Relaxed crystal structures

Cs3MnO4 (I-42m), relaxed in PBE:
{"group": "I-42m", "cell": {"a": 7.144, "c": 7.767}, "sites": [["Mn", "2a", 0, 0, 0], ["Cs", "2b", 0, 0, 0.5], ["Cs", "4d", 0, 0.5, 0.25], ["O", "8i", 0.1387, 0.1387, 0.127]]}

Cs2MnTe2 (Ibam), relaxed in PBE:
{"group": "Ibam", "cell": {"a": 8.088, "b": 15.461, "c": 7.116}, "sites": [["Mn", "4a", 0, 0, 0.25], ["Cs", "8j", 0.1733, 0.3554, 0], ["Te", "8j", 0.1784, 0.0983, 0]]}

Cs2MnSnTe4 (I-42m), relaxed in PBE:
{"group": "I-42m", "cell": {"a": 9.33, "c": 7.486}, "sites": [["Mn", "2a", 0, 0, 0], ["Sn", "2b", 0, 0, 0.5], ["Cs", "4c", 0, 0.5, 0], ["Te", "8i", 0.1577, 0.1577, 0.2479]]}

Cs4BaMnTe4 (I-4), relaxed in PBE:
{"group": "I-4", "cell": {"a": 8.174, "c": 14.808}, "sites": [["Mn", "2a", 0, 0, 0], ["Ba", "2c", 0, 0.5, 0.25], ["Te", "8g", 0.1665, 0.2106, 0.1169], ["Cs", "8g", 0.6445, 0.2295, 0.1211]]}

Cs4SrMnTe4 (I222), relaxed in PBE:
{"group": "I222", "cell": {"a": 8.262, "b": 15.47, "c": 7.755}, "sites": [["Mn", "2a", 0, 0, 0], ["Sr", "2c", 0, 0, 0.5], ["Te", "8k", 0.1923, 0.1037, 0.214], ["Cs", "8k", 0.1611, 0.3535, 0.2553]]}

Cs4PbMnTe4 (I222), relaxed in PBE:
{"group": "I222", "cell": {"a": 8.106, "b": 15.543, "c": 7.758}, "sites": [["Mn", "2a", 0, 0, 0], ["Pb", "2c", 0, 0, 0.5], ["Te", "8k", 0.1905, 0.1037, 0.2153], ["Cs", "8k", 0.1723, 0.3552, 0.2467]]}

Cs4PbMnTe4 (I-4), relaxed in PBE:
{"group": "I-4", "cell": {"a": 7.956, "c": 14.746}, "sites": [["Mn", "2a", 0, 0, 0], ["Pb", "2c", 0, 0.5, 0.25], ["Te", "8g", 0.1612, 0.2239, 0.1171], ["Cs", "8g", 0.6509, 0.244, 0.1251]]}

K4PbMnTe4 (I-4), relaxed in PBE:
{"group": "I-4", "cell": {"a": 8.188, "c": 13.333}, "sites": [["Mn", "2a", 0, 0, 0], ["Pb", "2c", 0, 0.5, 0.25], ["Te", "8g", 0.1698, 0.2293, 0.1147], ["K", "4e", 0, 0, 0.3082], ["K", "4f", 0, 0.5, 0.5564]]}
